Relaxed surfaces of ScGaO3 (P63cm)

Miller indices refer to the conventional cell with roughly a = 5.7 Å, c = 11.5 Å. A slab's termination, or an adsorbate's site, needn't be the most stable one. Unless it was free, the lattice is the bulk crystal's, which may come from another functional.

A (11-20) slab with OH added as an adsorbate (Ga18HO55Sc18, net moment 1 μB), relaxed in r2SCAN with the first 51 atoms held:
92
Lattice="9.9061 0 0 0 11.5074 0 0 0 22.8383" pbc="T T F"
O 0 1.432 6.201
O 3.194 4.911 6.333
O 6.712 4.911 6.333
O 3.403 1.299 6.388
O 6.503 1.299 6.388
O 0 5.034 6.463
Ga 3.3 3.111 6.611
Ga 6.606 3.111 6.611
Ga 0 3.233 6.596
O 1.649 8.428 7.24
O 8.257 8.428 7.24
O 4.953 9.373 7.281
Sc 4.953 0.079 7.355
Sc 1.619 0.635 7.368
Sc 8.287 0.635 7.368
Sc 4.953 5.574 7.416
Sc 1.679 6.138 7.365
Sc 8.227 6.138 7.365
O 1.644 2.917 7.538
O 8.262 2.917 7.538
O 4.953 3.376 7.55
O 0 10.848 7.915
Ga 0 8.888 7.987
Ga 3.291 8.897 8.02
Ga 6.615 8.897 8.02
O 3.509 6.886 8.118
O 6.397 6.886 8.118
O 3.076 10.866 8.246
O 6.83 10.866 8.246
O 0 6.837 8.414
O 4.953 1.205 9.096
O 1.815 5.035 9.186
O 8.092 5.035 9.186
O 1.492 1.227 9.358
O 8.414 1.227 9.358
Ga 1.651 3.149 9.434
Ga 4.953 3.125 9.447
Ga 8.255 3.149 9.434
O 4.953 5.019 9.471
O 3.298 8.628 9.995
O 6.608 8.628 9.995
O 0 9.226 9.98
Sc 3.296 0.451 10.183
Sc 6.61 0.451 10.183
Sc 0 5.736 10.173
Sc 3.296 6.205 10.156
Sc 6.61 6.205 10.156
Sc 0 11.49 10.165
O 3.298 2.874 10.343
O 6.608 2.874 10.343
O 0 3.472 10.358
O 4.953 10.79 10.842
Ga 4.953 8.877 10.893
O 1.493 6.992 10.986
O 8.414 6.992 10.986
Ga 1.667 8.902 10.959
Ga 8.239 8.902 10.959
O 4.953 6.937 11.235
O 1.808 10.797 11.168
O 8.1 10.798 11.169
O 0.002 0.953 12.011
O 3.048 5.079 12.07
O 6.856 5.08 12.071
O 3.513 1.152 12.217
O 6.393 1.152 12.216
Ga 3.293 3.144 12.291
Ga 6.612 3.145 12.292
Ga 9.905 3.307 12.381
O 0 5.157 12.429
O 4.954 9.14 12.739
O 1.704 8.682 12.87
O 8.201 8.681 12.871
Sc 4.954 11.314 12.911
Sc 1.769 0.32 13.03
Sc 8.139 0.323 13.03
O 1.596 2.647 13.025
O 8.308 2.649 13.027
Sc 4.951 5.813 12.974
Sc 1.652 6.45 12.992
Sc 8.256 6.449 12.991
O 4.952 3.608 13.052
Ga 0.001 8.966 13.717
O 3.411 6.972 13.934
O 6.493 6.971 13.93
O 0 10.784 13.879
Ga 3.494 8.845 13.968
Ga 6.416 8.845 13.965
O 3.198 10.698 13.977
O 6.711 10.699 13.976
O 0.001 7.177 14.153
O 4.956 8.864 15.33
H 4.957 8.001 15.758
